Relaxed structures: Al0.4375Ga0.5625As/Al0.75Ga0.25As on GaAs(001)

Each layer is strained to the substrate's lattice, and an alloy is one quasirandom cell.

A superlattice of the two layers (Al29As48Ga19), relaxed in r2SCAN:
96
Lattice="7.9917 0 0 0 7.9917 0 0 0 34.0104" pbc="T T T"
Al 0.001 3.998 0.702
Ga 3.996 3.997 0.707
Al 0.001 7.99 0.702
Ga 3.996 7.99 0.708
As 1.995 0.003 2.123
As 5.997 0 2.121
As 1.997 3.994 2.121
As 5.996 3.996 2.12
Al 2 2 3.539
Ga 5.991 1.999 3.541
Ga 2 5.992 3.536
Ga 5.991 5.992 3.538
As 0.001 1.996 4.953
As 3.995 1.998 4.956
As 0 5.996 4.953
As 3.996 5.994 4.955
Al 7.991 0 6.37
Ga 3.998 3.997 6.371
Ga 7.99 3.998 6.368
Ga 3.998 7.991 6.372
As 1.996 0.001 7.787
As 5.995 0.001 7.789
As 1.999 3.995 7.789
As 5.993 3.993 7.79
Al 1.999 1.997 9.203
Al 5.993 1.996 9.209
Al 1.997 5.995 9.199
Ga 5.991 5.993 9.204
As 0.001 1.997 10.62
As 3.995 1.999 10.621
As 0.001 5.994 10.619
As 3.993 5.993 10.62
Al 0 3.997 12.032
Ga 3.998 3.998 12.042
Al 0 7.99 12.034
Ga 3.998 7.99 12.041
As 1.996 0.001 13.453
As 5.996 0 13.454
As 1.995 3.995 13.451
As 5.998 3.996 13.453
Al 2 2 14.869
Ga 5.991 1.999 14.873
Ga 2 5.992 14.868
Ga 5.991 5.992 14.87
As 0.003 1.997 16.286
As 3.993 1.995 16.288
As 0 5.994 16.288
As 3.995 5.997 16.289
Al 3.998 0.001 17.707
Al 7.99 0.001 17.702
Ga 3.997 3.996 17.702
Al 7.99 3.995 17.699
As 1.998 0 19.12
As 1.995 3.996 19.122
As 5.996 3.997 19.123
As 5.994 7.99 19.122
Al 1.998 1.998 20.538
Al 5.994 1.997 20.538
Al 1.998 5.994 20.539
Al 5.994 5.994 20.539
As 0 1.998 21.953
As 3.996 1.998 21.953
As 3.996 5.994 21.955
As 7.991 5.993 21.956
Al 0.001 0.002 23.371
Ga 3.997 0.001 23.377
Al 0.001 3.994 23.37
Ga 3.997 3.994 23.377
As 1.996 0 24.794
As 1.995 3.996 24.792
As 5.998 3.999 24.792
As 5.997 7.988 24.793
Al 2 2 26.205
Ga 5.991 1.999 26.209
Al 2 5.992 26.208
Al 5.991 5.992 26.213
As 0.004 1.998 27.626
As 3.993 1.994 27.628
As 0 5.994 27.625
As 3.995 5.997 27.627
Al 7.99 0 29.044
Ga 3.997 3.995 29.044
Al 7.99 3.996 29.041
Al 3.998 7.991 29.048
As 1.998 0.001 30.462
As 5.994 0 30.463
As 1.995 3.995 30.464
As 5.996 3.996 30.465
Al 1.998 1.997 31.881
Al 5.994 1.997 31.881
Al 1.998 5.995 31.88
Al 5.993 5.994 31.879
As 0 1.999 33.298
As 3.996 1.998 33.296
As 3.996 5.994 33.294
As 7.99 5.993 33.295
